Relaxed structures: Fm-3m Al(111) on Pm-3m TaIr3(111)

4 cells of Al(111) on 1 of TaIr3(111), with [01-1] along [10-1]; the film is strained by −2.3% and −2.3% in the plane and +2.0% along its normal. The learned potential PET-MAD placed the film on the substrate, for up to three pairs of terminations. DFT then relaxed up to 6 Å on each side of the interface, with the rest of the substrate held and the rest of the film rigid, and the same atoms of each slab alone.

The interface (Al24Ir18Ta6), relaxed in r2SCAN+rVV10:
48
Lattice="5.4956 0 0 -2.7478 4.7594 0 0 0 38.4" pbc="T T F"
Ir 0.002 1.607 6.724
Ir -1.356 3.953 6.726
Ir 1.356 3.952 6.725
Ta 2.748 1.584 6.762
Ir 1.374 0.795 8.925
Ir 4.121 0.792 8.924
Ta -0.002 3.174 8.852
Ir 2.748 3.173 8.924
Ta 0 0 11.171
Ir 2.748 0 11.171
Ir -1.374 2.38 11.171
Ir 1.374 2.38 11.171
Ta 2.749 1.586 13.348
Ir 0.002 1.59 13.42
Ir -1.37 3.964 13.419
Ir 1.371 3.963 13.42
Ir 1.386 0.8 15.644
Ir 4.11 0.8 15.64
Ir 2.748 3.159 15.644
Ta 0.002 3.172 15.723
Ta -2.744 4.758 17.732
Ir 2.752 0.016 17.963
Ir 1.395 2.368 17.966
Ir 4.111 2.369 17.963
Al 0.001 3.174 19.937
Al 1.367 0.788 20.044
Al 4.128 0.791 20.044
Al 2.75 3.183 20.044
Al -0.004 1.601 22.337
Al 2.738 1.594 22.346
Al -1.369 3.965 22.334
Al 1.36 3.965 22.337
Al 2.717 0.019 24.665
Al 5.465 0.019 24.665
Al 1.343 2.399 24.665
Al 4.091 2.399 24.665
Al 1.343 0.813 27.007
Al 4.091 0.813 27.007
Al -0.03 3.192 27.007
Al 2.717 3.192 27.007
Al -0.025 1.605 29.344
Al 2.722 1.605 29.344
Al -1.399 3.985 29.344
Al 1.348 3.985 29.344
Al 2.725 0.014 31.704
Al 5.473 0.014 31.704
Al 1.351 2.394 31.704
Al 4.099 2.394 31.704

The strained slab of Fm-3m Al(111) alone (Al24), relaxed in r2SCAN+rVV10:
24
Lattice="5.4956 0 0 -2.7478 4.7594 0 0 0 25.6" pbc="T T F"
Al 1.367 0.791 6.934
Al 4.114 0.792 6.934
Al -0.008 3.172 6.935
Al 2.74 3.171 6.933
Al 0.003 1.592 9.287
Al 2.75 1.592 9.288
Al -1.371 3.971 9.287
Al 1.376 3.971 9.289
Al -0.001 0.01 11.628
Al 2.747 0.01 11.628
Al -1.374 2.39 11.628
Al 1.373 2.39 11.628
Al 1.373 0.804 13.97
Al 4.121 0.804 13.97
Al -0.001 3.183 13.97
Al 2.747 3.183 13.97
Al 0.005 1.596 16.307
Al 2.752 1.596 16.307
Al -1.369 3.976 16.307
Al 1.379 3.976 16.307
Al 0.007 0.005 18.667
Al 2.755 0.005 18.667
Al -1.367 2.385 18.667
Al 1.381 2.385 18.667
